Relaxed structures from a DFT study of these cases:
- a (111) superlattice of perovskite SrTiO3 and SrZrO3; 1 and 1 cation planes in turn, stress-free
- perovskite SrZrO3; stress-free

They can include metastable forms, forms that only their symmetry keeps from distorting, and reference structures, such as a clean host or a free molecule. Many lattices were held, and may come from another functional. Learned potentials proposed many of the starting structures, and made any amorphous part.

A crystal, started in the perovskite structure (Sr2TiZrO6), loosely relaxed in PBEsol with the lattice free:
{"group": "P4_2/n", "origin": 2, "cell": {"a": 7.938, "c": 8.077}, "sites": [["O", "8g", 0.0032, 0.4966, 0.7571], ["O", "8g", 0.0459, 0.2424, 0.4966], ["O", "8g", 0.0459, 0.7423, 0.9972], ["Sr", "2a", 0.25, 0.25, 0.25], ["Sr", "2b", 0.25, 0.25, 0.75], ["Sr", "4e", 0.25, 0.75, 0.2481], ["Ti", "4d", 0, 0, 0.5], ["Zr", "4c", 0, 0, 0]]}

A crystal, started in the perovskite structure (Sr2TiZrO6), relaxed in PBEsol with the lattice free:
{"group": "P2_1/c", "cell": {"a": 5.654, "b": 5.648, "c": 9.762, "beta": 125.27}, "sites": [["O", "4e", 0.1985, 0.0084, 0.2576], ["O", "4e", 0.2656, 0.7196, 0.031], ["O", "4e", 0.3122, 0.2334, 0.0311], ["Sr", "4e", 0.2548, 0.0185, 0.7505], ["Ti", "2d", 0.5, 0, 0.5], ["Zr", "2a", 0, 0, 0]]}

A crystal, started in the perovskite structure (Sr2TiZrO6), relaxed in r2SCAN+rVV10 with the lattice free:
{"group": "P2_1/c", "cell": {"a": 5.671, "b": 5.656, "c": 9.786, "beta": 125.31}, "sites": [["O", "4e", 0.2015, 0.0065, 0.2577], ["O", "4e", 0.2666, 0.7219, 0.0294], ["O", "4e", 0.3081, 0.236, 0.0293], ["Sr", "4e", 0.254, 0.0149, 0.7505], ["Ti", "2d", 0.5, 0, 0.5], ["Zr", "2a", 0, 0, 0]]}

A crystal, started in the perovskite structure (Sr2TiZrO6), relaxed in LDA with the lattice free:
{"group": "P2_1/c", "cell": {"a": 5.605, "b": 5.599, "c": 9.676, "beta": 125.26}, "sites": [["O", "4e", 0.1964, 0.0094, 0.2578], ["O", "4e", 0.2653, 0.7173, 0.0323], ["O", "4e", 0.3158, 0.2315, 0.0324], ["Sr", "4e", 0.2552, 0.0209, 0.7505], ["Ti", "2d", 0.5, 0, 0.5], ["Zr", "2a", 0, 0, 0]]}
